Relaxed surfaces of BiInS2 (P-3m1)

Miller indices refer to the conventional cell with roughly a = 4.0 Å, c = 7.4 Å. A slab's termination, or an adsorbate's site, needn't be the most stable one. Unless it was free, the lattice is the bulk crystal's, which may come from another functional.

A (0001) slab (4 Bi, 4 In and 8 S atoms), relaxed in r2SCAN+rVV10 with the first 6 atoms held:
16
Lattice="3.9834 0 0 0 6.8995 0 0 0 29.8243" pbc="T T F"
S 0 2.3 12.734
S 1.992 5.75 12.734
In 0 0 14.912
In 1.992 3.45 14.912
S 1.992 1.15 17.09
S 0 4.6 17.09
In 0 6.855 7.594
S 1.992 1.087 9.378
S 0 4.658 9.438
Bi 1.992 3.466 10.969
Bi 0 6.891 11.165
Bi 1.992 3.459 18.659
Bi 0 6.883 18.855
S 0 2.363 20.446
S 1.992 5.691 20.387
In 1.992 3.494 22.23

A (0001) slab (2 Bi, 2 In and 4 S atoms), relaxed in r2SCAN+rVV10 with the first 3 atoms held:
8
Lattice="3.9834 0 0 -1.9917 3.4497 0 0 0 27.646" pbc="T T F"
In 0 0 12.734
S 1.992 1.15 14.912
Bi 0 0 16.575
S 1.992 1.15 7.623
Bi 0 0 9.072
S 0 2.3 11.035
S 0 2.3 18.514
In 0 0 20.25

A (01-13) slab (14 Bi, 14 In and 28 S atoms), relaxed in r2SCAN+rVV10 with the first 22 atoms held:
56
Lattice="7.9668 0 0 -1.9917 12.8888 0 0 0 28.8531" pbc="T T F"
S 0 4.684 11.721
S 3.983 4.684 11.721
Bi 1.992 2.77 12.37
Bi 5.975 2.77 12.37
S 0 0.856 13.02
S 3.983 0.856 13.02
In 1.992 10.599 13.398
In 5.975 10.599 13.398
S 1.992 7.454 13.777
S 5.975 7.454 13.777
Bi 0 5.54 14.427
Bi 3.983 5.54 14.427
S 1.992 3.626 15.076
S 5.975 3.626 15.076
In 1.992 0.481 15.455
In 5.975 0.481 15.455
S 0 10.224 15.833
S 3.983 10.224 15.833
Bi 1.992 8.31 16.483
Bi 5.975 8.31 16.483
S 0 6.396 17.132
S 3.983 6.396 17.132
In -0.056 2.063 7.327
S 1.998 11.938 7.63
S 6.002 12.211 7.663
Bi 0.073 10.137 8.332
Bi 3.953 10.122 8.311
S 2.023 8.375 8.958
S 5.959 8.221 9.344
In 6.01 5.368 9.397
In 1.981 4.994 9.527
S 6.047 1.972 9.591
S 1.929 2.074 9.586
Bi 4.001 0.195 10.051
Bi 0.001 0.061 10.206
S 3.936 11.087 10.741
S 0.064 11.033 10.774
In 0.065 8.061 11.335
In 3.946 8.1 11.364
In -0.065 3.019 17.518
In 4.021 2.98 17.489
S 7.902 0.047 18.079
S 2.039 12.881 18.112
Bi -0.001 11.019 18.647
Bi 3.965 10.885 18.802
In 5.986 6.086 19.326
S 6.038 9.006 19.267
S 1.92 9.108 19.262
S 2.008 2.859 19.509
In 1.956 5.712 19.456
S 5.944 2.705 19.895
Bi -0.073 0.943 20.521
Bi 4.014 0.958 20.542
S -0.027 11.758 21.19
S 3.978 12.031 21.223
In 0.056 9.017 21.526
